Relaxed point defects in RhPS (P213)

Each is one defect in a periodic cell, named by the atoms that it adds and removes. Nearby atoms may have rearranged, and its site needn't be the most stable one. Unless it was free, the lattice is the bulk crystal's, which may come from another functional.

One interstitial Rh atom (P16Rh17S16, charge -1), loosely relaxed in r2SCAN+rVV10:
49
Lattice="5.6494 -5.6494 -5.6494 5.6494 5.6494 -5.6494 5.6494 -5.6494 5.6494" pbc="T T T"
P 9.095 -2.143 -7.951
P 7.731 -4.823 -6.439
S 11.958 -2.147 -6.325
P 7.82 0.615 -6.331
S 6.285 3.485 -6.275
Rh 8.413 -2.598 -5.859
Rh 11.438 -5.596 -5.664
Rh 14.163 -2.873 -5.686
Rh 8.476 2.707 -5.724
Rh 5.683 -5.581 -5.642
Rh 5.666 0.051 -5.633
P 10.727 -3.359 -5.078
S 9.102 -0.569 -5.054
Rh 9.063 -4.761 -4.757
P 11.959 -6.277 -3.469
S 7.805 -3.366 -3.472
P 6.255 -0.598 -3.464
P 6.273 -6.262 -3.437
S 13.492 -3.42 -3.449
S 7.834 2.158 -3.449
Rh 5.595 -2.761 -2.868
Rh 11.269 -2.755 -2.884
Rh 5.605 2.877 -2.893
Rh 14.092 -5.656 -2.839
Rh 8.444 -0.019 -2.815
Rh 8.409 -5.805 -2.593
P 9.103 -7.921 -2.169
S 5.022 -4.999 -2.222
S 10.682 -5.028 -2.202
P 3.418 -2.18 -2.192
P 9.097 -2.173 -2.224
S 5.034 0.643 -2.214
S 10.66 0.634 -2.224
S 11.854 -7.777 -0.65
P 7.848 -5.015 -0.575
S 6.28 -2.199 -0.634
P 7.893 0.632 -0.646
Rh 8.518 -2.845 -0.057
Rh 5.692 -5.596 0.02
P 10.667 -9.079 0.618
S 9.089 -6.268 0.637
P 5.047 -3.493 0.608
P 10.685 -3.42 0.597
S 9.114 -0.609 0.578
S 3.757 -1.18 0.958
S 7.861 -3.435 2.139
P 6.27 -6.254 2.183
Rh 8.434 -5.659 2.842
Rh 5.634 -2.814 2.8

One interstitial Rh atom (P16Rh17S16, charge -3), relaxed in r2SCAN+rVV10:
49
Lattice="5.6494 -5.6494 -5.6494 5.6494 5.6494 -5.6494 5.6494 -5.6494 5.6494" pbc="T T T"
P 9.087 -2.15 -7.936
P 7.703 -4.832 -6.452
S 11.939 -2.162 -6.313
P 7.817 0.613 -6.33
S 6.289 3.496 -6.257
Rh 8.385 -2.604 -5.854
Rh 11.466 -5.61 -5.657
Rh 8.467 2.697 -5.713
Rh 5.669 0.049 -5.646
S 9.09 -0.584 -5.053
P 10.752 -3.402 -5.024
Rh 9.091 -4.788 -4.808
P 6.299 -6.285 -3.466
P 11.975 -6.273 -3.468
S 7.84 -3.405 -3.473
P 6.255 -0.606 -3.468
S 13.515 -3.408 -3.434
S 7.834 2.167 -3.435
Rh 5.601 -2.772 -2.89
Rh 11.295 -2.734 -2.881
Rh 5.594 2.872 -2.882
Rh 14.101 -5.658 -2.824
Rh 8.441 -0.028 -2.819
Rh 8.396 -5.744 -2.583
P 9.091 -7.877 -2.172
S 5.035 -5.018 -2.235
S 10.675 -5.003 -2.228
P 9.106 -2.176 -2.215
P 3.447 -2.148 -2.172
S 5.032 0.611 -2.202
S 10.653 0.644 -2.241
S 11.837 -7.773 -0.662
S 6.275 -2.197 -0.65
P 7.843 -5.008 -0.561
P 7.906 0.634 -0.64
Rh 11.299 -11.208 -0.017
Rh 8.512 -8.512 -0.037
Rh 5.684 -5.597 0.021
Rh 8.507 -2.848 -0.048
P 10.662 -9.077 0.604
S 9.093 -6.272 0.637
P 5.04 -3.494 0.597
P 10.679 -3.424 0.601
S 9.114 -0.617 0.591
S 3.771 -1.2 0.967
S 7.845 -3.423 2.146
P 6.266 -6.239 2.18
Rh 8.41 -5.637 2.815
Rh 5.626 -2.802 2.802

One interstitial Rh atom (P16Rh17S16, charge +2, atomic moments summing to 0.9 μB), loosely relaxed in r2SCAN+rVV10:
49
Lattice="5.6494 -5.6494 -5.6494 5.6494 5.6494 -5.6494 5.6494 -5.6494 5.6494" pbc="T T T"
P 11.893 -0.628 -9.087
P 9.056 -2.124 -8.007
P 7.713 -4.825 -6.439
S 11.957 -2.139 -6.334
P 7.826 0.629 -6.32
S 6.277 3.483 -6.266
Rh 8.357 -2.624 -5.969
Rh 8.48 2.754 -5.729
Rh 5.692 -5.576 -5.64
Rh 11.401 -5.637 -5.626
Rh 5.668 0.054 -5.629
S 9.097 -0.593 -5.079
P 5.047 -3.429 -5.042
P 10.93 -3.398 -5.039
Rh 9.131 -4.606 -4.729
S 13.519 -3.423 -3.45
P 6.257 -0.614 -3.472
S 7.82 2.165 -3.463
P 11.952 -6.274 -3.446
S 7.79 -3.521 -3.232
Rh 5.605 -2.771 -2.86
Rh 11.295 -2.772 -2.859
Rh 5.583 2.858 -2.874
Rh 14.089 -5.648 -2.847
Rh 8.433 -0.044 -2.831
Rh 8.41 -5.763 -2.631
P 9.081 -7.923 -2.182
S 5.008 -5.006 -2.217
S 10.69 -5.023 -2.182
P 3.429 -2.169 -2.209
P 9.122 -2.178 -2.198
S 5.03 0.627 -2.216
S 10.657 0.636 -2.233
S 11.84 -7.756 -0.707
P 7.896 0.626 -0.664
S 6.286 -2.205 -0.637
P 7.842 -5.025 -0.533
Rh 8.525 -8.516 -0.045
Rh 5.674 -5.611 0.028
Rh 8.52 -2.844 -0.041
S 9.103 -6.283 0.634
P 5.037 -3.49 0.595
P 10.678 -3.43 0.61
S 9.112 -0.61 0.578
S 3.723 -1.074 0.837
S 7.83 -3.434 2.139
P 6.267 -6.255 2.195
Rh 8.435 -5.656 2.85
Rh 5.599 -2.794 2.763

One interstitial Rh atom (P16Rh17S16, charge +4, atomic moments summing to 0.9 μB), relaxed in r2SCAN+rVV10:
49
Lattice="5.6494 -5.6494 -5.6494 5.6494 5.6494 -5.6494 5.6494 -5.6494 5.6494" pbc="T T T"
P 11.859 -0.629 -9.103
P 9.028 -2.181 -7.953
S 10.626 0.638 -7.868
S 11.989 -2.064 -6.43
P 7.816 0.621 -6.307
Rh 8.348 -2.725 -5.88
Rh 8.455 2.774 -5.711
Rh 11.404 -5.66 -5.633
Rh 5.668 -5.612 -5.636
Rh 5.661 0.041 -5.625
P 11.478 -3.446 -5.06
S 9.057 -0.62 -5.081
Rh 9.604 -4.208 -4.416
P 11.925 -6.332 -3.452
P 6.235 -0.622 -3.466
S 7.802 2.17 -3.48
S 13.542 -3.46 -3.433
S 7.787 -3.475 -3.234
Rh 5.569 -2.773 -2.873
Rh 5.573 2.842 -2.89
Rh 14.065 -5.68 -2.82
Rh 11.273 -2.773 -2.849
Rh 8.417 -0.053 -2.832
Rh 8.357 -5.74 -2.701
P 9.065 -7.896 -2.243
S 10.662 -5.06 -2.21
P 3.423 -2.173 -2.201
S 5.009 0.625 -2.232
S 10.643 0.626 -2.226
P 9.072 -2.171 -2.144
S 11.847 -7.813 -0.688
P 2.121 0.643 -0.722
P 7.936 0.591 -0.673
P 7.831 -5.03 -0.559
S 6.253 -2.215 -0.641
S 11.893 -2.187 -0.628
Rh 8.532 -8.524 -0.072
Rh 5.648 -5.608 0.023
Rh 8.501 -2.859 -0.015
S 3.427 -0.673 0.543
P 10.686 -9.096 0.605
S 9.092 -6.301 0.613
P 4.978 -3.461 0.604
P 10.643 -3.457 0.606
S 9.101 -0.646 0.612
P 6.253 -6.243 2.191
S 7.801 -3.469 2.166
Rh 8.43 -5.68 2.831
Rh 5.573 -2.816 2.758

One interstitial Rh atom (P16Rh17S16, charge -2, atomic moments summing to 0.8 μB), loosely relaxed in r2SCAN+rVV10:
49
Lattice="5.6494 -5.6494 -5.6494 5.6494 5.6494 -5.6494 5.6494 -5.6494 5.6494" pbc="T T T"
P 9.093 -2.147 -7.945
P 7.719 -4.827 -6.444
S 11.949 -2.154 -6.318
P 7.816 0.613 -6.331
S 6.287 3.491 -6.266
Rh 8.404 -2.603 -5.856
Rh 5.666 -5.568 -5.653
Rh 11.451 -5.605 -5.664
Rh 8.473 2.701 -5.726
Rh 5.667 0.051 -5.637
P 10.735 -3.377 -5.054
S 9.095 -0.577 -5.053
Rh 9.079 -4.784 -4.779
P 11.965 -6.274 -3.47
S 7.824 -3.398 -3.465
P 6.256 -0.605 -3.466
P 6.28 -6.271 -3.45
S 13.502 -3.415 -3.446
S 7.836 2.164 -3.446
Rh 5.601 -2.77 -2.874
Rh 11.283 -2.747 -2.881
Rh 5.604 2.873 -2.885
Rh 14.093 -5.658 -2.833
Rh 8.442 -0.023 -2.817
Rh 8.394 -5.763 -2.585
P 9.096 -7.892 -2.175
S 5.024 -5.01 -2.227
S 10.676 -5.014 -2.213
P 3.432 -2.168 -2.189
P 9.103 -2.174 -2.22
S 5.034 0.627 -2.211
S 10.656 0.641 -2.232
S 11.848 -7.775 -0.653
P 7.844 -5.01 -0.561
S 6.279 -2.199 -0.641
P 7.899 0.636 -0.645
Rh 8.514 -2.845 -0.053
Rh 8.514 -8.514 -0.04
Rh 5.688 -5.595 0.023
P 10.664 -9.076 0.612
S 9.09 -6.27 0.638
P 5.044 -3.494 0.605
P 10.683 -3.42 0.601
S 9.113 -0.61 0.583
S 3.774 -1.196 0.952
S 7.854 -3.429 2.143
P 6.266 -6.247 2.183
Rh 8.421 -5.65 2.83
Rh 5.631 -2.805 2.803

One interstitial P atom (P17Rh16S16, charge +1), loosely relaxed in r2SCAN+rVV10:
49
Lattice="5.6494 -5.6494 -5.6494 5.6494 5.6494 -5.6494 5.6494 -5.6494 5.6494" pbc="T T T"
P 11.877 -0.684 -9.096
Rh 11.254 -2.79 -8.484
P 9.095 -2.185 -7.877
S 10.666 0.619 -7.857
S 11.92 -2.171 -6.257
P 7.854 0.654 -6.282
S 6.288 3.463 -6.253
P 13.493 -4.975 -6.217
Rh 8.499 -2.848 -5.722
Rh 5.658 -5.628 -5.642
Rh 11.33 -5.586 -5.603
Rh 5.692 0.061 -5.616
S 9.195 -0.524 -5.092
S 14.737 -6.259 -5.001
P 10.681 -3.425 -5.01
P 5.035 2.211 -5.007
S 7.472 -4.049 -3.758
P 7.884 -2.089 -3.546
P 11.913 -6.249 -3.438
S 13.5 -3.439 -3.431
P 6.255 -0.564 -3.445
S 7.839 2.25 -3.441
Rh 11.281 -8.429 -2.854
Rh 8.473 -5.756 -2.758
Rh 14.085 -5.664 -2.788
Rh 5.564 -2.782 -2.839
Rh 11.298 -2.763 -2.847
Rh 2.807 -0.018 -2.794
Rh 8.475 0.157 -2.695
P 9.123 -7.87 -2.167
S 10.672 -4.997 -2.197
P 3.421 -2.18 -2.183
S 4.986 0.674 -2.162
P 9.278 -2.003 -2.004
P 2.192 0.602 -0.665
S 11.901 -7.826 -0.63
P 7.893 -5.007 -0.621
S 6.281 -2.163 -0.613
Rh 8.497 -8.492 -0.01
Rh 5.721 -5.577 0.011
Rh 2.861 -2.846 -0.027
Rh 8.519 -2.849 -0.002
P 10.632 -9.097 0.606
S 9.116 -6.262 0.626
P 5.049 -3.422 0.62
S 3.458 -0.638 0.61
P 6.296 -6.248 2.19
S 7.854 -3.449 2.209
S 5.081 -4.97 3.443

One interstitial P atom (P17Rh16S16, charge +3), loosely relaxed in r2SCAN+rVV10:
49
Lattice="5.6494 -5.6494 -5.6494 5.6494 5.6494 -5.6494 5.6494 -5.6494 5.6494" pbc="T T T"
P 11.85 -0.649 -9.14
P 9.07 -2.194 -7.889
S 10.627 0.62 -7.883
S 11.879 -2.208 -6.292
P 7.843 0.612 -6.276
S 6.305 3.434 -6.273
Rh 8.472 -2.883 -5.75
Rh 14.117 -2.867 -5.719
Rh 8.492 2.781 -5.706
Rh 5.662 -5.617 -5.648
Rh 5.673 0.014 -5.624
Rh 11.271 0.009 -5.638
P 10.647 -3.485 -5.088
S 14.709 -6.278 -5.012
S 9.059 -0.662 -5.042
P 5.049 2.174 -5.019
S 7.57 -3.595 -3.715
P 11.928 -6.325 -3.561
S 13.472 -3.458 -3.482
P 6.229 -0.627 -3.463
P 11.897 -0.621 -3.49
S 7.803 2.232 -3.5
Rh 11.263 -2.862 -2.884
Rh 5.551 -2.813 -2.888
Rh 8.368 0.057 -2.851
Rh 5.586 2.861 -2.871
Rh 8.413 -5.708 -2.831
Rh 14.046 -5.678 -2.813
P 8.992 -3.485 -2.266
P 9.082 -7.885 -2.231
S 10.783 -5.112 -2.197
P 3.396 -2.198 -2.225
S 4.984 0.625 -2.238
P 9.521 -1.493 -1.784
S 11.892 -7.848 -0.662
S 6.241 -2.222 -0.671
P 2.174 0.601 -0.684
P 7.776 -5.141 -0.593
P 7.793 0.644 -0.649
Rh 8.495 -2.941 -0.06
Rh 5.649 0.015 -0.015
P 10.621 -9.111 0.569
S 9.085 -6.317 0.6
P 5.006 -3.461 0.58
S 3.418 -0.656 0.57
S 7.837 -3.474 2.168
Rh 5.621 -2.784 2.728
Rh 8.412 -5.701 2.814
S 5.04 -4.941 3.395

One interstitial P atom (P17Rh16S16, charge +5), loosely relaxed in r2SCAN+rVV10:
49
Lattice="5.6494 -5.6494 -5.6494 5.6494 5.6494 -5.6494 5.6494 -5.6494 5.6494" pbc="T T T"
P 11.792 -0.637 -9.141
Rh 11.256 -2.774 -8.489
P 9.089 -2.189 -7.862
S 10.65 0.638 -7.871
P 13.47 -5.006 -6.283
S 6.281 -2.19 -6.272
S 11.908 -2.206 -6.272
P 7.894 0.626 -6.27
S 6.275 3.488 -6.275
Rh 8.514 -2.868 -5.701
Rh 14.149 -2.861 -5.691
Rh 8.501 2.789 -5.704
Rh 5.666 -5.602 -5.636
Rh 11.321 -5.628 -5.636
Rh 5.731 0.026 -5.569
Rh 11.269 0.024 -5.617
P 10.689 -3.471 -5.059
S 9.102 -0.635 -5.052
P 5.11 2.206 -4.982
P 11.938 -6.366 -3.565
S 7.761 -3.379 -3.542
S 13.513 -3.435 -3.475
S 7.837 2.209 -3.472
P 6.248 -0.603 -3.413
Rh 8.372 -5.842 -2.898
Rh 11.297 -2.762 -2.88
Rh 14.065 -5.687 -2.817
Rh 5.614 -2.797 -2.85
Rh 8.418 0.044 -2.808
P 9.12 -1.99 -2.355
P 9.106 -7.943 -2.208
P 3.433 -2.19 -2.208
S 4.999 0.647 -2.197
S 11.103 -4.982 -2.106
P 9.177 -4.108 -1.838
S 6.259 -2.214 -0.628
P 2.188 0.632 -0.646
P 7.766 -5.197 -0.48
Rh 8.544 -2.907 -0.074
P 10.67 -9.092 0.608
P 5.008 -3.454 0.613
S 3.411 -0.671 0.571
S 9.08 -0.637 0.578
S 9.134 -6.327 0.654
P 6.258 -6.237 2.191
S 7.865 -3.466 2.186
Rh 8.441 -5.684 2.847
Rh 5.628 -2.794 2.767
S 5.031 -4.987 3.443

One interstitial P atom (P17Rh16S16, charge -1), loosely relaxed in r2SCAN+rVV10:
49
Lattice="5.6494 -5.6494 -5.6494 5.6494 5.6494 -5.6494 5.6494 -5.6494 5.6494" pbc="T T T"
Rh 11.281 -2.761 -8.502
P 9.133 -2.167 -7.936
S 11.912 -2.175 -6.288
P 7.86 0.629 -6.269
S 6.293 3.458 -6.216
Rh 8.455 -2.74 -5.883
Rh 14.112 -2.898 -5.696
Rh 5.654 -5.629 -5.637
Rh 11.299 -5.613 -5.588
Rh 5.686 0.027 -5.581
Rh 8.483 2.784 -5.649
S 9.1 -0.632 -5.06
P 5.042 2.202 -4.993
P 10.533 -3.467 -4.921
S 7.181 -3.352 -4.066
P 11.934 -6.303 -3.461
P 6.314 -6.252 -3.432
S 13.499 -3.445 -3.434
P 6.229 -0.604 -3.404
S 7.842 2.126 -3.438
P 8.958 -3.749 -3.302
Rh 14.104 -5.672 -2.815
Rh 5.465 -2.698 -2.811
Rh 11.377 -2.729 -2.805
Rh 8.413 -0.059 -2.798
Rh 8.554 -5.818 -2.683
P 9.082 -7.984 -2.189
S 5.025 -5.006 -2.207
S 10.67 0.627 -2.223
S 5.004 0.67 -2.169
S 10.772 -5.091 -2.113
P 3.366 -2.173 -2.15
P 9.23 -2.103 -2.041
S 11.818 -7.814 -0.709
P 2.169 0.639 -0.674
P 7.869 -5.039 -0.617
S 6.266 -2.174 -0.626
P 7.816 0.609 -0.617
Rh 5.689 -5.613 0.021
Rh 8.517 -2.872 0.018
P 10.577 -9.116 0.578
S 9.088 -6.299 0.636
P 5.025 -3.454 0.602
S 3.427 -0.64 0.614
S 9.085 -0.628 0.626
P 6.282 -6.257 2.194
S 7.859 -3.455 2.188
Rh 5.596 -2.827 2.768
Rh 8.427 -5.679 2.855

One interstitial P atom (P17Rh16S16, charge +2, atomic moments summing to 0.8 μB), loosely relaxed in r2SCAN+rVV10:
49
Lattice="5.6494 -5.6494 -5.6494 5.6494 5.6494 -5.6494 5.6494 -5.6494 5.6494" pbc="T T T"
P 11.881 -0.676 -9.092
Rh 11.256 -2.795 -8.481
Rh 8.438 -0.012 -8.436
P 9.092 -2.18 -7.867
S 10.666 0.625 -7.852
S 11.919 -2.173 -6.256
P 7.84 0.662 -6.291
P 13.499 -4.983 -6.227
S 6.297 3.466 -6.245
Rh 8.494 -2.832 -5.692
Rh 5.656 -5.627 -5.638
Rh 11.333 -5.592 -5.606
Rh 5.676 0.064 -5.627
S 9.172 -0.528 -5.094
S 14.74 -6.257 -4.998
P 10.689 -3.425 -5.006
P 5.036 2.215 -5.006
S 7.473 -4.035 -3.78
P 7.903 -2.073 -3.481
P 6.183 -0.551 -3.471
P 11.916 -6.254 -3.442
S 13.51 -3.442 -3.438
S 7.841 2.242 -3.442
Rh 11.278 -8.433 -2.856
Rh 5.582 -2.775 -2.857
Rh 8.474 -5.738 -2.761
Rh 11.317 -2.764 -2.845
Rh 2.807 -0.015 -2.798
Rh 8.482 0.107 -2.736
P 9.118 -7.869 -2.174
S 10.677 -5 -2.202
P 3.423 -2.179 -2.186
S 5.002 0.674 -2.158
P 9.32 -2.037 -1.98
P 2.192 0.602 -0.663
S 11.897 -7.826 -0.632
P 7.882 -4.999 -0.622
S 6.284 -2.164 -0.609
Rh 8.495 -8.493 -0.02
Rh 5.714 -5.583 0.02
Rh 2.864 -2.846 -0.025
Rh 8.522 -2.84 0.01
P 10.629 -9.096 0.596
S 9.101 -6.261 0.618
P 5.05 -3.425 0.621
S 3.462 -0.638 0.61
P 6.295 -6.25 2.19
S 7.854 -3.447 2.213
S 5.067 -4.979 3.447

One interstitial P atom (P17Rh16S16, charge +4, atomic moments summing to 0.8 μB), loosely relaxed in r2SCAN+rVV10:
49
Lattice="5.6494 -5.6494 -5.6494 5.6494 5.6494 -5.6494 5.6494 -5.6494 5.6494" pbc="T T T"
P 11.835 -0.644 -9.145
P 9.068 -2.199 -7.888
S 10.626 0.624 -7.886
P 13.428 -4.987 -6.302
S 11.876 -2.204 -6.293
P 7.848 0.611 -6.279
S 6.286 3.427 -6.266
Rh 8.469 -2.881 -5.74
Rh 14.112 -2.861 -5.715
Rh 8.488 2.781 -5.713
Rh 5.677 0.009 -5.618
Rh 11.267 0.011 -5.641
P 10.642 -3.48 -5.09
S 9.063 -0.655 -5.044
P 5.052 2.164 -5.008
S 7.612 -3.545 -3.675
P 11.931 -6.331 -3.569
S 13.465 -3.453 -3.481
P 6.235 -0.623 -3.454
P 11.902 -0.616 -3.501
S 7.8 2.23 -3.505
Rh 5.558 -2.81 -2.89
Rh 11.236 -2.844 -2.865
Rh 5.584 2.861 -2.872
Rh 8.4 -5.722 -2.844
Rh 14.049 -5.686 -2.817
Rh 8.387 0.072 -2.835
P 9.079 -7.892 -2.228
S 10.802 -5.123 -2.183
P 9.047 -3.575 -2.216
P 3.397 -2.198 -2.23
S 4.98 0.629 -2.234
P 9.517 -1.501 -1.794
S 11.896 -7.851 -0.661
S 6.239 -2.219 -0.677
P 2.171 0.602 -0.683
P 7.772 -5.153 -0.594
Rh 8.511 -2.928 -0.091
Rh 11.289 -11.277 -0.019
Rh 5.645 0.017 -0.017
P 10.621 -9.107 0.567
S 9.09 -6.314 0.603
P 5.003 -3.458 0.577
S 3.408 -0.658 0.568
S 9.043 -0.616 0.613
S 7.836 -3.468 2.163
Rh 5.615 -2.78 2.729
Rh 8.414 -5.699 2.811
S 5.046 -4.947 3.382

One interstitial S atom (P16Rh16S17, charge +2), loosely relaxed in r2SCAN+rVV10:
49
Lattice="5.6494 -5.6494 -5.6494 5.6494 5.6494 -5.6494 5.6494 -5.6494 5.6494" pbc="T T T"
P 11.857 -0.627 -9.111
P 9.017 -2.224 -7.889
S 10.631 0.631 -7.849
S 11.992 -2.025 -6.463
P 7.811 0.597 -6.269
Rh 8.283 -2.872 -5.779
Rh 8.45 2.775 -5.677
Rh 16.916 -5.63 -5.623
Rh 5.636 0.027 -5.621
S 9.049 -0.67 -5.061
P 11.787 -3.423 -4.99
S 9.896 -3.933 -4.864
P 6.233 -0.629 -3.463
S 7.801 2.167 -3.454
P 11.889 -6.307 -3.425
S 7.72 -3.469 -3.41
S 13.613 -3.459 -3.323
Rh 5.558 2.841 -2.871
Rh 8.38 -5.703 -2.799
Rh 14.058 -5.705 -2.785
Rh 5.582 -2.78 -2.836
Rh 11.355 -2.769 -2.784
Rh 8.413 -0.067 -2.828
P 9.057 -7.858 -2.234
S 10.646 -5.029 -2.191
P 9.073 -2.222 -2.224
S 5.001 0.63 -2.224
S 10.632 0.619 -2.219
P 3.464 -2.147 -2.138
S 11.804 -7.814 -0.658
P 2.076 0.57 -0.682
P 7.923 0.574 -0.673
P 7.819 -5.027 -0.633
S 6.245 -2.21 -0.624
S 11.866 -2.197 -0.585
Rh 8.466 -2.872 -0.051
Rh 8.537 -8.514 -0.049
Rh 5.638 -5.595 0.036
Rh 5.707 -0.013 0.008
P 10.663 -9.106 0.626
S 9.067 -6.283 0.609
P 4.971 -3.455 0.625
P 10.617 -3.476 0.621
S 3.336 -0.709 0.606
S 9.061 -0.669 0.625
P 6.255 -6.251 2.208
S 7.798 -3.473 2.167
Rh 8.408 -5.679 2.841
Rh 5.561 -2.807 2.775

One interstitial S atom (P16Rh16S17, charge +4), loosely relaxed in r2SCAN+rVV10:
49
Lattice="5.6494 -5.6494 -5.6494 5.6494 5.6494 -5.6494 5.6494 -5.6494 5.6494" pbc="T T T"
P 11.866 -0.623 -9.13
P 9.031 -2.231 -7.881
S 10.621 0.625 -7.862
S 11.969 -2.01 -6.485
P 7.803 0.592 -6.268
Rh 8.371 -2.848 -5.734
Rh 8.444 2.78 -5.713
Rh 11.303 -5.625 -5.591
Rh 16.925 -5.633 -5.641
Rh 5.639 0.016 -5.615
P 12.056 -3.508 -5.101
S 9.048 -0.651 -5.053
P 5.038 -3.471 -5.02
S 10.018 -3.825 -4.647
P 6.217 -0.628 -3.455
P 11.88 -0.607 -3.458
S 7.797 2.171 -3.473
P 11.869 -6.326 -3.392
S 7.729 -3.46 -3.394
S 13.519 -3.532 -3.324
Rh 5.575 2.841 -2.902
Rh 8.384 -5.701 -2.796
Rh 14.047 -5.726 -2.785
Rh 5.545 -2.776 -2.845
Rh 11.228 -2.8 -2.828
Rh 8.403 -0.065 -2.839
P 9.058 -7.85 -2.266
P 9.008 -2.202 -2.18
P 3.432 -2.132 -2.172
S 4.985 0.637 -2.219
S 10.63 0.616 -2.225
S 10.624 -5.062 -2.149
P 2.117 0.601 -0.668
P 7.942 0.553 -0.691
S 11.859 -7.842 -0.642
P 7.811 -5.018 -0.632
S 6.223 -2.18 -0.615
S 11.848 -2.2 -0.645
Rh 8.526 -8.496 -0.074
Rh 5.632 -5.603 0.025
Rh 8.455 -2.862 -0.033
S 9.064 -6.276 0.603
P 4.958 -3.452 0.625
P 10.614 -3.477 0.592
S 3.35 -0.699 0.592
S 9.059 -0.667 0.635
S 7.79 -3.477 2.182
Rh 8.398 -5.685 2.84
Rh 5.56 -2.82 2.786

One interstitial S atom (P16Rh16S17, charge -2), loosely relaxed in r2SCAN+rVV10:
49
Lattice="5.6494 -5.6494 -5.6494 5.6494 5.6494 -5.6494 5.6494 -5.6494 5.6494" pbc="T T T"
P 9.114 -2.211 -7.899
S 10.652 0.531 -7.873
S 11.946 -2.205 -6.306
P 7.859 0.612 -6.316
P 13.585 -4.968 -6.177
Rh 8.535 -2.886 -5.743
Rh 8.498 2.747 -5.692
Rh 11.312 -5.59 -5.552
P 10.696 -3.426 -5.044
S 9.093 -0.637 -5.03
S 6.225 -1.225 -4.143
P 6.298 -6.293 -3.503
P 11.931 -6.28 -3.463
S 7.919 -3.479 -3.491
S 13.515 -3.443 -3.451
S 7.882 2.22 -3.44
Rh 5.468 -3.05 -2.99
Rh 11.311 -2.774 -2.914
Rh 5.653 2.875 -2.895
Rh 8.462 -5.667 -2.83
Rh 14.104 -5.712 -2.808
Rh 8.603 0.119 -2.702
S 10.668 -4.967 -2.313
P 6.599 -0.547 -2.335
P 9.123 -7.832 -2.233
P 3.489 -2.204 -2.177
P 9.154 -2.176 -2.224
S 4.966 0.744 -2.114
S 11.953 -7.913 -0.789
P 7.834 -5.008 -0.679
S 6.193 -2.222 -0.677
S 11.942 -2.22 -0.659
P 2.241 0.592 -0.683
Rh 11.28 -5.576 -0.195
Rh 8.507 -2.859 -0.077
Rh 8.544 -8.482 -0.048
Rh 5.689 -5.654 -0.015
Rh 0.078 0.002 -0.042
P 10.672 -9.194 0.5
S 9.09 -6.25 0.538
P 5.006 -3.519 0.605
P 10.682 -3.467 0.572
S 9.132 -0.663 0.603
S 3.465 -0.648 0.603
P 6.341 -6.285 2.136
S 7.878 -3.449 2.139
Rh 5.652 -2.807 2.734
Rh 8.479 -5.718 2.788
S 5.19 -5.021 3.38

One interstitial S atom (P16Rh16S17, charge +3, atomic moments summing to 0.8 μB), loosely relaxed in r2SCAN+rVV10:
49
Lattice="5.6494 -5.6494 -5.6494 5.6494 5.6494 -5.6494 5.6494 -5.6494 5.6494" pbc="T T T"
P 11.863 -0.626 -9.128
P 9.03 -2.222 -7.872
S 10.622 0.625 -7.86
S 11.984 -2.011 -6.486
P 7.801 0.605 -6.271
Rh 8.339 -2.837 -5.729
Rh 8.445 2.783 -5.693
Rh 11.335 -5.667 -5.623
Rh 16.924 -5.634 -5.64
Rh 5.635 0.018 -5.622
P 11.977 -3.513 -5.1
S 9.038 -0.646 -5.057
P 5.032 -3.468 -5.022
S 9.998 -3.783 -4.677
P 6.219 -0.629 -3.459
P 11.885 -0.605 -3.456
S 7.797 2.167 -3.466
P 11.881 -6.323 -3.414
S 7.714 -3.469 -3.402
S 13.566 -3.484 -3.329
Rh 5.567 2.841 -2.897
Rh 8.38 -5.703 -2.797
Rh 14.051 -5.712 -2.784
Rh 5.56 -2.782 -2.842
Rh 11.25 -2.794 -2.833
Rh 8.407 -0.068 -2.833
P 9.057 -7.857 -2.253
S 10.63 -5.06 -2.17
P 9.013 -2.215 -2.19
S 4.987 0.633 -2.22
S 10.63 0.614 -2.224
P 3.444 -2.137 -2.146
S 11.839 -7.835 -0.653
P 7.934 0.547 -0.685
P 2.113 0.6 -0.661
P 7.811 -5.027 -0.629
S 6.228 -2.208 -0.618
S 11.853 -2.201 -0.639
Rh 8.537 -8.507 -0.062
Rh 5.624 -5.606 0.028
Rh 8.456 -2.871 -0.034
S 9.065 -6.283 0.609
P 4.959 -3.458 0.626
P 10.616 -3.478 0.597
S 3.354 -0.686 0.605
S 9.064 -0.671 0.634
S 7.796 -3.475 2.187
Rh 8.399 -5.684 2.847
Rh 5.561 -2.817 2.78

One interstitial S atom (P16Rh16S17, charge +1, atomic moments summing to 0.8 μB), loosely relaxed in r2SCAN+rVV10:
49
Lattice="5.6494 -5.6494 -5.6494 5.6494 5.6494 -5.6494 5.6494 -5.6494 5.6494" pbc="T T T"
P 11.857 -0.629 -9.109
P 9.012 -2.219 -7.879
S 10.635 0.634 -7.849
S 11.99 -2.037 -6.434
P 7.808 0.594 -6.274
Rh 8.241 -2.84 -5.781
Rh 8.44 2.762 -5.673
Rh 16.918 -5.632 -5.622
Rh 5.63 0.025 -5.626
S 9.044 -0.672 -5.062
P 11.703 -3.435 -4.974
S 9.824 -3.957 -4.889
P 6.238 -0.625 -3.463
S 7.801 2.169 -3.451
P 11.907 -6.304 -3.44
S 7.716 -3.465 -3.413
S 13.613 -3.45 -3.339
Rh 5.555 2.845 -2.864
Rh 8.37 -5.707 -2.799
Rh 14.067 -5.705 -2.786
Rh 5.583 -2.777 -2.836
Rh 11.391 -2.756 -2.789
Rh 8.425 -0.064 -2.827
P 9.053 -7.856 -2.232
S 10.658 -5.02 -2.208
P 9.088 -2.222 -2.23
S 5.023 0.63 -2.21
S 10.641 0.621 -2.224
P 3.459 -2.149 -2.134
S 11.78 -7.807 -0.671
P 2.077 0.568 -0.674
P 7.945 0.579 -0.67
P 7.819 -5.026 -0.631
S 6.243 -2.219 -0.625
S 11.863 -2.202 -0.567
Rh 8.469 -2.876 -0.05
Rh 8.541 -8.512 -0.047
Rh 5.639 -5.601 0.032
Rh 5.807 -0.015 -0.011
P 10.66 -9.103 0.625
S 9.064 -6.281 0.613
P 4.968 -3.457 0.616
P 10.621 -3.474 0.63
S 3.318 -0.734 0.62
S 9.076 -0.671 0.622
P 6.265 -6.248 2.206
S 7.798 -3.469 2.169
Rh 5.557 -2.8 2.768
Rh 8.415 -5.676 2.85
